Relaxed structures from a DFT study of randomly placed Al atoms on Zr sites in Al3Zr (I4/mmm); D023 structure, 12.0 per 100 lattice sites, or 48% of the Zr sites

They can include metastable forms, forms that only their symmetry keeps from distorting, and reference structures, such as a clean host or a free molecule. Many lattices were held, and may come from another functional. Learned potentials proposed many of the starting structures, and made any amorphous part.

A periodic cell (181 Al and 27 Zr atoms), relaxed in PBEsol with the lattice free:
208
Lattice="-8.0456 -12.0848 -0.0139 12.0623 -8.0525 0.0502 0.0573 -0.0187 16.6385" pbc="T T T"
Al 2.013 -12.075 0.03
Al -0.039 -10.002 0.019
Al 4.053 -10.045 0.038
Al -2.038 -8.058 0.027
Al 6.146 -8.056 0.04
Al 1.94 -8.029 0.026
Al 10.075 -8.07 0.059
Zr -0.03 -16.069 1.996
Zr 4.034 -16.076 2.024
Zr -0.009 -12.157 1.995
Zr -4.009 -12.135 2.025
Al -2.009 -10.067 2.048
Al -2.005 -6.043 2.039
Zr 0.03 -3.982 2.024
Al 2.015 -18.112 2.059
Al -2.04 -14.123 2.085
Al 2.036 -14.098 2.091
Al 6.06 -14.134 2.143
Zr 8.01 -12.127 2.097
Zr 4.045 -12.041 2.057
Al -6.02 -10.076 2.065
Al 10.056 -10.056 2.087
Al 1.937 -10.036 2.112
Al 6.119 -10.019 2.127
Al -3.986 -8.076 2.131
Zr 4.031 -8.073 2.056
Al 8.152 -8.077 2.116
Al -0.08 -8.028 2.097
Al 1.968 -6.077 2.067
Al 6.083 -6.09 2.076
Zr 4.024 -4.055 2.091
Al 1.988 -1.99 2.096
Al 3.997 -20.1 2.172
Al 4.025 -18.07 4.195
Al 2.008 -16.11 4.196
Al 6.031 -16.104 4.221
Al -4.043 -14.134 4.209
Al 0.019 -14.126 4.2
Al 3.97 -14.09 4.224
Al -6.035 -12.058 4.159
Al -2.02 -12.096 4.184
Al 1.991 -12.131 4.203
Al -4.019 -10.112 4.16
Al -0.012 -10.117 4.166
Al 3.985 -10.071 4.226
Al 8.083 -10.094 4.203
Al -2.01 -8.048 4.15
Al 1.99 -8.04 4.178
Al 6.047 -8.041 4.188
Al 10.083 -8.034 4.182
Al 3.961 -6.061 4.222
Al -3.99 -6.024 4.2
Al -0.013 -5.998 4.167
Al 8.116 -6.018 4.177
Al 2.009 -4.091 4.216
Al 6.033 -4.089 4.214
Al -1.986 -4.049 4.171
Al 0.009 -2.048 4.185
Al 6.022 -12.075 4.257
Al -2.034 -14.186 6.21
Al 6.009 -6.062 6.248
Al 0.067 -0.061 6.222
Al -0.042 -16.162 6.304
Al 4.05 -16.052 6.301
Al 5.975 -14.016 6.282
Al -3.995 -12.145 6.261
Al -0.057 -12.114 6.27
Al 8.02 -12.065 6.335
Al 2.016 -10.151 6.27
Zr -6.027 -10.069 6.323
Al 6.014 -10.063 6.281
Zr -2.057 -10.024 6.286
Zr 10.045 -10.036 6.314
Al 0.029 -8.141 6.257
Al 4.017 -8.074 6.297
Al 7.994 -8.05 6.254
Al -4.071 -7.989 6.267
Al 0.027 -3.975 6.29
Al 2.067 -2.057 6.256
Zr 2.065 -18.158 6.364
Zr 1.959 -14.122 6.363
Al 4.002 -12.083 6.359
Zr -1.958 -6.065 6.365
Zr 1.931 -6.097 6.393
Al 4.023 -4.096 6.351
Al -4.012 -14.124 8.328
Al -6.001 -12.175 8.3
Al -2.011 -12.111 8.315
Al 6.035 -8.057 8.337
Al 4.089 -6.077 8.343
Al 0.018 -2.016 8.339
Al 4.058 -18.133 8.35
Al 2.022 -16.041 8.391
Al 6.047 -16.007 8.366
Al -0.018 -14.104 8.369
Al 4.035 -14.059 8.394
Al 8.006 -14.066 8.406
Al 2.027 -12.087 8.4
Al 6.042 -12.059 8.363
Al -3.95 -10.06 8.363
Al 0.025 -10.108 8.366
Al 4.026 -10.086 8.359
Al 8.051 -10.053 8.416
Al 2.033 -8.163 8.389
Al -1.985 -8.136 8.392
Al 10.059 -8.139 8.404
Al 0.028 -6.052 8.373
Al 7.988 -6.052 8.351
Al 6.037 -4.07 8.352
Al 2.033 -3.969 8.352
Al -1.998 -3.94 8.382
Zr 2.067 -18.106 10.295
Zr -6.014 -10.083 10.254
Zr -1.918 -6.06 10.325
Al 0.034 -16.102 10.416
Al 4.065 -16.041 10.43
Zr -1.981 -14.079 10.386
Al -3.992 -12.087 10.384
Al 0.069 -12.07 10.42
Al 4.075 -12.108 10.402
Al 6.022 -10.083 10.423
Al 0.069 -8.148 10.437
Al 4.063 -8.07 10.409
Al -3.988 -8.049 10.375
Zr 2.015 -6.03 10.351
Al 0.024 -3.968 10.426
Al 4.059 -4.03 10.405
Al 2.031 -1.999 10.411
Al 0.017 -0.046 10.369
Al 2.059 -14.049 10.496
Al 6.093 -14.046 10.453
Al 8.102 -12.019 10.469
Al -1.918 -10.135 10.515
Al 2.081 -10.118 10.455
Al 10.097 -10.032 10.529
Al 8.078 -8.096 10.452
Al 6.102 -6.072 10.453
Al 4.077 -18.143 12.449
Al 6.11 -16.136 12.44
Al -4.016 -14.108 12.433
Al -6.031 -12.077 12.4
Al -3.973 -10.081 12.438
Al -3.959 -6.067 12.449
Al 0.033 -1.994 12.449
Al -1.939 -16.124 12.487
Al 2.056 -16.122 12.482
Al 0.024 -14.114 12.504
Al 4.095 -14.091 12.484
Al -1.954 -12.136 12.509
Al 2.055 -12.103 12.495
Al 6.107 -12.062 12.497
Al 0.053 -10.07 12.519
Al 4.073 -10.08 12.462
Al 8.148 -10.045 12.535
Al -1.992 -8.058 12.49
Al 2.084 -8.038 12.507
Al 6.107 -8.048 12.488
Al 10.139 -8.009 12.51
Al 0.051 -6.087 12.497
Al 4.058 -6.065 12.502
Al 8.142 -6.042 12.525
Al -1.942 -4.056 12.476
Al 2.021 -4.061 12.466
Al -4.067 -12.151 14.45
Al 4.201 -16.172 14.481
Al -2.032 -14.14 14.549
Al 8.156 -12.085 14.521
Al -5.946 -10.124 14.516
Al 0.073 -4.082 14.489
Al 4.036 -4.035 14.453
Al 2.027 -2.093 14.523
Al 2.096 -18.138 14.591
Al 2.139 -14.159 14.551
Al 6.128 -14.066 14.555
Zr -7.958 -12.084 14.558
Al -1.977 -10.102 14.565
Al 6.211 -10.095 14.578
Al 10.165 -10.126 14.578
Al 1.994 -10.003 14.585
Zr -4.003 -8.104 14.577
Zr 4.128 -8.131 14.639
Al 8.198 -8.072 14.579
Al -0.027 -7.986 14.576
Al -1.989 -6.036 14.564
Al 2.103 -6.04 14.599
Al 6.097 -6.037 14.582
Zr 0.101 -16.099 14.672
Zr 0.077 -12.119 14.655
Zr 4.04 -12.049 14.652
Al 2.147 -16.126 16.613
Al -3.999 -14.155 16.559
Al 0.048 -14.127 16.615
Al 4.112 -14.146 16.605
Al -5.984 -12.139 16.619
Al -2.032 -12.134 16.578
Al 6.184 -12.083 16.598
Al -3.965 -10.126 16.611
Al 8.153 -10.098 16.646
Al -3.944 -6.057 16.588
Al 0.049 -6.053 16.622
Al 4.068 -6.013 16.589
Al 2.076 -4.054 16.569
Al 6.006 -4.051 16.581
Al -1.942 -4.041 16.575
Al 0.064 -2.044 16.587
Al 4.092 -18.156 16.666
Al 6.122 -16.126 16.669
Al 8.125 -6.122 16.664

A periodic cell (181 Al and 27 Zr atoms), relaxed in PBEsol with the lattice free:
208
Lattice="10.0211 2.017 8.3477 2.0284 14.0909 -8.37 -10.0168 10.0374 8.3543" pbc="T T T"
Al 0.062 16.1 -6.343
Al 2.051 14.094 -6.245
Al 2.03 16.066 -4.258
Al 2.014 12.109 -4.19
Al -0.027 14.067 -4.196
Al 4.09 14.081 -4.222
Al -1.931 16.082 -4.214
Al 0.001 8.017 -2.162
Al 1.99 18.181 -2.155
Al 1.984 6.011 -2.05
Al 2.01 10.008 -2.124
Al -2.027 14.098 -2.081
Al 2.035 14.113 -2.103
Al 6.039 14.135 -2.116
Zr 0.078 16.086 -2.101
Zr 3.994 16.127 -2.103
Al -1.962 18.116 -2.135
Al -4.005 20.059 -2.118
Zr 0.05 12.111 -1.974
Zr 3.987 12.106 -2.036
Al 2 8.009 -0.061
Al 0.001 9.973 -0.093
Al -2.087 12.092 -0.069
Al 10.046 16.104 -0.054
Al 0.012 18.101 -0.053
Al -1.991 20.104 -0.115
Al -3.982 22.094 -0.077
Al -0.007 2.004 -0.021
Al 2.004 4.038 0.015
Al -0.004 6.02 0
Al 4.013 6.026 0.002
Al -2.004 8.006 0.005
Al 5.961 8.033 -0.033
Al 4.003 9.98 -0.045
Al 2.022 12.093 0.002
Al 5.984 12.099 -0.033
Al -3.978 14.112 -0.024
Al 0.01 14.183 0.046
Al 3.997 14.201 0.029
Al 8.023 14.165 -0.048
Al -1.962 16.115 0.008
Al 2.004 16.128 0.049
Al 6.019 16.116 -0.025
Al 4.008 18.045 0.007
Al -3.971 18.093 -0.028
Al -5.999 20.126 0.015
Zr 0.036 20.136 1.943
Al 1.998 2.03 2.032
Al 1.968 6.013 2.028
Al 6.052 6.02 2.018
Zr 0.009 8.119 2.028
Al 2.059 10.028 2.04
Al 5.963 10.012 2.048
Zr 0.001 12.04 1.963
Zr 4.019 12.105 1.969
Zr 7.967 12.085 1.985
Zr 8.04 16.07 2.014
Al -1.987 18.117 2.032
Al 1.988 18.09 2.046
Zr 4.007 20.077 1.981
Al -5.973 22.122 2.036
Al -1.956 22.147 2.044
Al 0.016 4.028 2.084
Al 3.996 4.016 2.107
Al -1.97 6.031 2.087
Al 3.963 7.985 2.065
Al -2.048 10.016 2.053
Zr -3.983 12.057 2.054
Al -5.905 14.145 2.066
Al -1.984 14.128 2.098
Al 10.079 14.086 2.066
Al 1.982 14.154 2.096
Al 5.959 14.163 2.093
Al -3.94 16.137 2.097
Al -6.009 18.115 2.107
Al 6.063 18.108 2.084
Al -3.989 20.115 2.075
Al -3.997 8.014 2.164
Al 0.003 16.176 2.159
Al 3.974 16.184 2.172
Al -7.927 20.186 2.181
Al 3.993 1.992 4.139
Al -1.969 4.022 4.14
Al 2.005 4.042 4.137
Al 6 4.036 4.125
Al 7.997 6.043 4.132
Al 0.032 6.076 4.138
Al 3.999 6.071 4.118
Al 6.055 8.066 4.124
Al 2.006 11.989 4.146
Al -1.978 20.139 4.123
Al 1.99 20.121 4.149
Al 0.021 22.094 4.134
Al -1.997 24.107 4.146
Al -3.989 6.026 4.168
Al -6.016 7.994 4.204
Al 10.027 8.041 4.19
Al -1.965 8.075 4.157
Al 1.968 8.063 4.163
Al -3.977 10.059 4.175
Al 0.028 10.073 4.189
Al 4.023 10.078 4.151
Al 7.99 10.078 4.172
Al -1.968 12 4.171
Al 6.014 12.044 4.183
Al -5.967 12.059 4.207
Al 10.001 12.11 4.185
Al 0.021 14.026 4.177
Al -7.955 14.08 4.213
Al -3.96 14.052 4.189
Al 3.965 14.074 4.158
Al 8.035 14.079 4.189
Al -5.987 16.048 4.161
Al -1.945 16.099 4.175
Al 1.982 16.134 4.188
Al 6.01 16.131 4.173
Al -7.983 18.091 4.166
Al -3.996 18.084 4.171
Al 3.966 18.147 4.201
Al 0.028 18.191 4.153
Al -5.99 20.122 4.185
Al 6.036 20.086 4.176
Al 3.977 22.053 4.178
Al -3.976 22.151 4.153
Al 6.018 2.045 6.148
Al 8.018 4.03 6.213
Al -2.055 6.088 6.152
Al -4.043 8.008 6.224
Al -5.986 10 6.193
Al 2.017 13.995 6.175
Al 5.989 14.101 6.164
Al 0.027 16.008 6.248
Al 4.013 16.08 6.232
Al -6.041 17.99 6.246
Al 6.066 18.127 6.24
Al -0.037 24.158 6.232
Al 4.029 3.979 6.255
Al 10.027 6.026 6.255
Zr 5.948 6.061 6.266
Al 0.002 8.028 6.289
Al 8.055 8.036 6.291
Al 4.013 8.055 6.266
Zr -1.985 10.025 6.324
Zr 5.986 9.999 6.326
Al -7.999 12.035 6.274
Al -3.986 12.032 6.284
Al 0.046 12.036 6.314
Al 4.044 12.094 6.289
Al 7.994 12.064 6.281
Al -1.968 13.966 6.265
Zr -5.973 14.055 6.316
Al -3.96 16.057 6.25
Zr -1.958 18.122 6.311
Al -4.066 20.055 6.255
Al 0.019 20.132 6.268
Al 4.039 20.128 6.296
Zr 1.957 22.135 6.294
Zr 2.058 6.052 6.355
Zr 2.064 10.023 6.351
Zr 1.987 18.128 6.372
Zr -2.001 22.104 6.373
Al 6.026 4.016 8.33
Al -0.053 6.033 8.281
Al -1.99 8.063 8.337
Al -8.014 10.021 8.322
Al -5.989 12.058 8.337
Al 5.992 12.064 8.338
Al 0.045 14.04 8.33
Al 4.05 14.075 8.278
Al -1.993 16.003 8.34
Al 2.052 15.998 8.264
Al 0.014 18.086 8.331
Al -2.004 20.105 8.346
Al 4.092 6.017 8.442
Al 8.032 6.035 8.364
Al 6.038 8.026 8.446
Al 2.004 8.092 8.438
Al -3.972 10.047 8.354
Al 0.029 10.066 8.425
Al -1.95 12.05 8.392
Al 2.056 12.075 8.386
Al -3.974 14.065 8.374
Al 4.101 18.116 8.37
Al 2.036 20.204 8.438
Al 0.078 22.166 8.418
Al 2.043 24.137 8.389
Al 4.03 10.045 8.473
Zr -5.996 10.049 10.344
Zr -1.912 18.136 10.347
Al 0.001 8.077 10.405
Al -3.992 12.061 10.438
Al 0.04 12.085 10.414
Al -2.009 14.015 10.446
Zr 2.106 14.146 10.416
Al -0.026 15.994 10.426
Zr 1.955 18.04 10.354
Al 6.094 6.022 10.502
Al 4.032 8.022 10.511
Al 2.013 10.038 10.536
Al -1.981 10.073 10.495
Al 4.034 12.027 10.45
Al 0.076 20.207 10.464
Al 0.016 10.022 12.507
Al -2 12.055 12.494
Al 2.026 12.085 12.52
Al 0.035 14.066 12.509
Al 2.057 9.985 14.608
Zr 0.01 11.989 14.617

A periodic cell (181 Al and 27 Zr atoms), relaxed in PBEsol with the lattice free:
208
Lattice="-12.0443 4.0202 -0.0008 -4.0086 -16.0626 0.0403 -0.0121 -0.0398 16.7276" pbc="T T T"
Al -11.985 -10.029 0.036
Al -6.01 -0.003 0.031
Al -8.043 -14.077 0.111
Al -3.961 -14.121 0.115
Al -10.017 -12.063 0.114
Al -6.116 -12.051 0.084
Al -13.983 -12.045 0.147
Al -1.98 -0.004 0.07
Al -7.979 1.996 0.06
Al -12.012 2.1 0.103
Zr -3.982 -11.947 1.973
Zr -4.031 -8.052 2.003
Zr -8.033 -7.965 2.04
Zr -4.023 -4.053 2.024
Zr -12.044 -4.021 2.01
Zr -8.025 -4.045 2.045
Zr -12.028 -0.045 2.015
Al -6.013 -14.021 2.141
Al -6.102 -10.052 2.063
Al -14.028 -10.006 2.106
Al -10.032 -10.042 2.092
Zr -12.041 -7.924 2.057
Al -14.052 -5.976 2.076
Al -10.026 -6.007 2.106
Al -6.015 -6.028 2.068
Al -2.034 -6.042 2.05
Al -10.026 -2.042 2.077
Al -5.967 -1.968 2.08
Al -1.998 -1.964 2.113
Zr -8.083 -0.045 2.138
Al -3.986 0.05 2.121
Al -4.003 -16 2.24
Al -10.06 -14.04 2.188
Al -8.069 -12.077 2.232
Al -12.045 -11.998 2.22
Al -10.037 2.083 2.164
Al -4.003 -13.957 4.205
Al -14.041 -11.993 4.235
Al -6.013 -12.027 4.2
Al -8.035 -9.999 4.2
Al -4.065 -10.029 4.213
Al -12.04 -9.943 4.225
Al -14.063 -8.012 4.205
Al -10.022 -8.042 4.222
Al -6.028 -8.033 4.211
Al -2.04 -7.987 4.208
Al -12.055 -5.991 4.249
Al -7.993 -6.029 4.249
Al -4.045 -6.047 4.201
Al -6.01 -4.061 4.224
Al -2.034 -4.109 4.186
Al -10.039 -4.011 4.215
Al -7.961 -2.084 4.22
Al -4.011 -2.071 4.182
Al -12.117 -2.039 4.208
Al -10.074 -0.097 4.232
Al -6.024 -0.072 4.221
Al -1.979 0 4.164
Al -12.053 1.951 4.211
Al -8.041 1.966 4.247
Al -8.047 -14.081 4.257
Al -10.076 -12.048 4.252
Al -10.055 -2.072 6.224
Al -1.955 -2.131 6.193
Al -11.991 3.938 6.222
Al -12.084 -12.121 6.283
Al -8.084 -12.138 6.333
Al -3.998 -11.971 6.319
Al -4.028 -8.102 6.349
Al -12.005 -7.969 6.327
Al -8.084 -7.963 6.346
Al -14.009 -5.96 6.298
Al -10.081 -5.97 6.29
Al -12.045 -3.982 6.335
Al -3.988 -4.021 6.339
Al -12.046 -0.07 6.323
Al -8.061 -0.092 6.317
Al -3.994 -0.084 6.253
Al -10.036 1.891 6.272
Al -6.082 1.862 6.282
Zr -5.99 -14.083 6.382
Zr -10.028 -10.074 6.418
Zr -14.04 -9.978 6.4
Zr -6.108 -10.032 6.385
Zr -2.09 -6.057 6.415
Zr -5.974 -6.044 6.382
Al -8.066 -4.069 6.358
Zr -6.023 -2.109 6.39
Al -14.035 -12.187 8.309
Al -10.039 -0.054 8.319
Al -1.995 -0.125 8.274
Al -12.036 1.936 8.318
Al -8.1 -14.12 8.395
Al -3.988 -14.084 8.35
Al -10.037 -12.162 8.408
Al -6.026 -12.009 8.44
Al -12.047 -10.06 8.358
Al -14.055 -7.93 8.409
Al -10.045 -7.936 8.381
Al -12.045 -5.969 8.406
Al -8.051 -6.012 8.436
Al -10.051 -3.982 8.354
Al -2.038 -4.046 8.435
Al -12.078 -2.015 8.416
Al -8.024 -2.04 8.421
Al -3.993 -2.04 8.378
Al -6.021 -0.048 8.426
Al -8.025 1.927 8.356
Al -7.987 -10.041 8.484
Al -4.025 -10.028 8.465
Al -6.053 -8.023 8.495
Al -2.029 -8.048 8.484
Al -4.063 -6.045 8.532
Al -6.027 -4.062 8.495
Zr -5.942 -14.138 10.325
Zr -14.036 -10.124 10.309
Zr -10.104 -10.026 10.348
Al -12.04 -12.148 10.437
Al -8.008 -12.081 10.435
Zr -10.047 -1.954 10.415
Zr -2.032 -1.96 10.419
Al -11.977 3.911 10.407
Al -10.049 -14.054 10.502
Al -3.989 -12.043 10.464
Al -12.1 -7.985 10.483
Al -8.026 -8.039 10.505
Al -4.082 -8.02 10.55
Al -14.081 -6.007 10.511
Al -10.068 -5.953 10.464
Al -4.023 -4.063 10.524
Al -12.094 -3.987 10.468
Al -8.031 -4.006 10.478
Al -5.956 -2.019 10.544
Al -12.104 -0.019 10.472
Al -7.942 -0.039 10.505
Al -4.048 0.02 10.465
Al -10.014 1.875 10.466
Al -5.976 -10.055 10.591
Al -6.087 -6.046 10.56
Al -2.057 -6.039 10.575
Al -7.993 -14.08 12.515
Al -3.992 -14.102 12.549
Al -5.995 -12.156 12.537
Al -10.029 -12.066 12.537
Al -12.05 -10.139 12.524
Al -8.052 -10.133 12.54
Al -10.056 -8.095 12.529
Al -12.05 -6.025 12.514
Al -8.102 -6.006 12.522
Al -10.094 -3.959 12.535
Al -6.035 -3.987 12.527
Al -8.015 1.968 12.528
Al -14.037 -12.051 12.559
Al -4.028 -10.118 12.601
Al -14.071 -8.142 12.554
Al -6.081 -8.065 12.574
Al -2.053 -8.027 12.579
Al -4.041 -6.003 12.574
Al -1.962 -3.994 12.592
Al -12.034 -1.98 12.593
Al -8.061 -2.018 12.551
Al -3.949 -1.998 12.586
Al -10.053 -0.043 12.585
Al -5.992 -0.042 12.561
Al -1.93 -0.014 12.551
Al -12.047 1.997 12.576
Al -12.001 -8.093 14.536
Al -8.038 -4.02 14.533
Al -6.063 -10.046 14.636
Al -8.066 -8.06 14.554
Al -4.087 -8.013 14.56
Al -14.104 -6.054 14.603
Al -10.03 -6.053 14.595
Al -6.076 -6.009 14.578
Al -2.076 -6.016 14.64
Al -4.055 -4.001 14.556
Al -6.014 -2.053 14.637
Al -7.991 -0.078 14.578
Al -6.021 1.874 14.647
Al -6.043 -14.2 14.686
Zr -8.023 -12.152 14.692
Zr -12.021 -12.122 14.712
Al -13.976 -10.05 14.706
Al -10.002 -10.058 14.668
Zr -12.075 -4.025 14.695
Al -9.991 -2.046 14.666
Al -2.026 -2.022 14.695
Al -3.991 -0.06 14.651
Al -9.959 1.921 14.669
Zr -4.066 -12.157 14.778
Zr -15.957 -12.088 14.758
Zr -12.021 0.007 14.793
Al -4.072 -9.999 16.623
Al -6.089 -8.056 16.626
Al -2.098 -8.05 16.635
Al -12.037 -6.102 16.628
Al -8.042 -6.044 16.616
Al -4.053 -6.04 16.62
Al -9.977 -4.048 16.643
Al -6.032 -4.046 16.64
Al -8.083 -10.076 16.733
Al -13.981 -8.053 16.672
Al -10.03 -8.053 16.657
Al -2.091 -4.032 16.691
Al -12.062 -2.053 16.7
Al -8.013 -2.049 16.668
Al -4.026 -2.023 16.712
Al -9.943 -0.041 16.719

A periodic cell (156 Al and 52 Zr atoms), relaxed in PBEsol with the lattice free:
208
Lattice="-7.9643 -11.9459 0.0012 11.9463 -7.9637 -0.0008 -0.0016 -0.0007 17.2071" pbc="T T T"
Al 3.981 -17.919 0
Al 1.991 -15.928 0
Al 5.973 -15.928 0
Al -3.983 -13.937 0.001
Al -0.001 -13.937 0
Al 3.982 -13.937 0
Al -5.973 -11.946 0.001
Al -1.991 -11.946 0.001
Al 1.991 -11.946 0
Al 5.973 -11.946 0
Al -3.983 -9.955 0
Al -0.001 -9.955 0
Al 3.981 -9.955 0
Al 7.963 -9.955 -0.001
Al -1.991 -7.964 0.001
Al 1.991 -7.964 0
Al 5.973 -7.964 0
Al 9.955 -7.964 -0.001
Al -3.983 -5.973 0.001
Al -0.001 -5.973 0
Al 3.982 -5.973 0
Al 7.964 -5.973 -0.001
Al -1.991 -3.982 0
Al 1.991 -3.982 0
Al 5.973 -3.982 -0.001
Al -0.001 -1.991 0
Zr 0 -15.928 2.047
Zr 3.983 -15.928 2.047
Zr -3.982 -11.946 2.047
Zr 0.001 -11.946 2.047
Zr 3.983 -11.946 2.046
Zr 7.965 -11.946 2.046
Zr -3.981 -7.964 2.047
Zr 0.001 -7.964 2.047
Zr 3.983 -7.964 2.046
Zr 7.965 -7.964 2.046
Zr 0.001 -3.982 2.047
Zr 3.983 -3.982 2.046
Zr 0.001 -0.001 2.046
Al 1.993 -17.919 2.164
Al -1.99 -13.937 2.164
Al 1.993 -13.937 2.164
Al 5.975 -13.937 2.164
Al -5.972 -9.956 2.164
Al -1.989 -9.956 2.164
Al 1.993 -9.955 2.164
Al 5.975 -9.955 2.164
Al 9.957 -9.955 2.163
Al -1.989 -5.973 2.164
Al 1.993 -5.973 2.164
Al 5.975 -5.973 2.163
Al 1.993 -1.992 2.163
Al 3.981 -17.919 4.302
Al 1.99 -15.928 4.302
Al 5.972 -15.928 4.301
Al -3.983 -13.937 4.303
Al -0.001 -13.937 4.302
Al 3.981 -13.937 4.302
Al -5.974 -11.946 4.302
Al -1.992 -11.946 4.302
Al 1.99 -11.946 4.302
Al 5.972 -11.946 4.301
Al -3.983 -9.955 4.302
Al -0.001 -9.955 4.302
Al 3.981 -9.955 4.302
Al 7.963 -9.955 4.301
Al -1.992 -7.964 4.302
Al 1.99 -7.964 4.302
Al 5.972 -7.964 4.301
Al 9.954 -7.964 4.301
Al -3.983 -5.973 4.302
Al -0.001 -5.973 4.302
Al 3.981 -5.973 4.302
Al 7.963 -5.973 4.301
Al -1.992 -3.982 4.302
Al 1.99 -3.982 4.302
Al 5.972 -3.982 4.301
Al -0.001 -1.991 4.302
Al -0.001 -15.927 6.441
Al 3.981 -15.927 6.441
Al -3.984 -11.945 6.442
Al -0.001 -11.945 6.442
Al 3.981 -11.945 6.442
Al 7.963 -11.945 6.441
Al -3.983 -7.963 6.441
Al -0.001 -7.963 6.441
Al 3.981 -7.963 6.441
Al 7.963 -7.963 6.441
Al -0.001 -3.982 6.441
Al 3.981 -3.981 6.441
Al -0.001 0.001 6.441
Zr 1.99 -17.918 6.557
Zr -1.992 -13.937 6.557
Zr 1.99 -13.937 6.557
Zr 5.972 -13.937 6.557
Zr -5.974 -9.955 6.557
Zr -1.992 -9.955 6.557
Zr 1.99 -9.955 6.557
Zr 5.972 -9.954 6.556
Zr 9.954 -9.955 6.556
Zr -1.992 -5.973 6.557
Zr 1.99 -5.973 6.557
Zr 5.972 -5.973 6.556
Zr 1.99 -1.991 6.556
Al 3.981 -17.919 8.604
Al 1.989 -15.928 8.604
Al 5.972 -15.928 8.603
Al -3.983 -13.937 8.604
Al -0.001 -13.937 8.604
Al 3.982 -13.938 8.604
Al -5.975 -11.946 8.604
Al -1.993 -11.946 8.604
Al 1.99 -11.946 8.604
Al 5.972 -11.946 8.603
Al -3.983 -9.955 8.604
Al -0.001 -9.955 8.604
Al 3.981 -9.956 8.604
Al 7.963 -9.956 8.603
Al -1.992 -7.964 8.604
Al 1.99 -7.964 8.604
Al 5.972 -7.964 8.603
Al 9.954 -7.964 8.603
Al -3.983 -5.974 8.604
Al -0.001 -5.974 8.604
Al 3.982 -5.974 8.603
Al 7.964 -5.973 8.603
Al -1.993 -3.982 8.604
Al 1.99 -3.982 8.603
Al 5.972 -3.982 8.603
Al -0.001 -1.991 8.604
Zr 5.973 -13.938 10.65
Zr 5.973 -9.955 10.65
Zr 9.955 -9.955 10.649
Zr 5.973 -5.973 10.649
Zr 1.991 -1.992 10.65
Zr 1.991 -17.919 10.65
Zr -1.991 -13.938 10.65
Zr 1.991 -13.938 10.65
Zr -5.973 -9.956 10.651
Zr -1.991 -9.956 10.65
Zr 1.991 -9.956 10.65
Zr -1.991 -5.973 10.65
Zr 1.991 -5.974 10.65
Al 0.001 -15.928 10.767
Al 3.983 -15.929 10.767
Al -3.981 -11.947 10.768
Al 0.001 -11.947 10.768
Al 3.983 -11.947 10.767
Al 7.965 -11.947 10.767
Al -3.981 -7.965 10.768
Al 0.001 -7.965 10.768
Al 3.983 -7.965 10.767
Al 7.965 -7.965 10.767
Al 0.001 -3.983 10.768
Al 3.983 -3.983 10.767
Al 0.001 -0.001 10.767
Al 3.98 -17.919 12.905
Al 1.989 -15.928 12.905
Al 5.972 -15.929 12.905
Al -3.984 -13.937 12.906
Al -0.002 -13.937 12.905
Al 3.98 -13.937 12.905
Al -5.975 -11.947 12.906
Al -1.993 -11.947 12.906
Al 1.989 -11.946 12.905
Al 5.971 -11.947 12.905
Al -3.984 -9.955 12.906
Al -0.002 -9.955 12.905
Al 3.98 -9.955 12.905
Al 7.962 -9.956 12.905
Al -1.993 -7.964 12.906
Al 1.989 -7.965 12.905
Al 5.972 -7.964 12.905
Al 9.954 -7.965 12.905
Al -3.984 -5.973 12.906
Al -0.002 -5.973 12.905
Al 3.98 -5.973 12.905
Al 7.962 -5.973 12.904
Al -1.993 -3.983 12.906
Al 1.99 -3.983 12.905
Al 5.971 -3.983 12.905
Al -0.002 -1.991 12.905
Al 1.989 -17.919 15.045
Al -1.994 -13.937 15.045
Al 1.989 -13.937 15.045
Al 5.971 -13.937 15.045
Al -5.976 -9.955 15.045
Al -1.993 -9.955 15.045
Al 1.989 -9.955 15.045
Al 5.971 -9.955 15.045
Al 9.953 -9.955 15.044
Al -1.993 -5.973 15.045
Al 1.989 -5.973 15.045
Al 5.971 -5.973 15.044
Al 1.989 -1.991 15.045
Zr -0.002 -15.928 15.161
Zr 3.98 -15.928 15.16
Zr -3.984 -11.946 15.161
Zr -0.002 -11.946 15.161
Zr 3.98 -11.946 15.16
Zr 7.962 -11.946 15.16
Zr -3.984 -7.964 15.161
Zr -0.002 -7.964 15.161
Zr 3.98 -7.964 15.16
Zr 7.962 -7.964 15.16
Zr -0.002 -3.982 15.16
Zr 3.98 -3.982 15.16
Zr -0.002 0 15.16
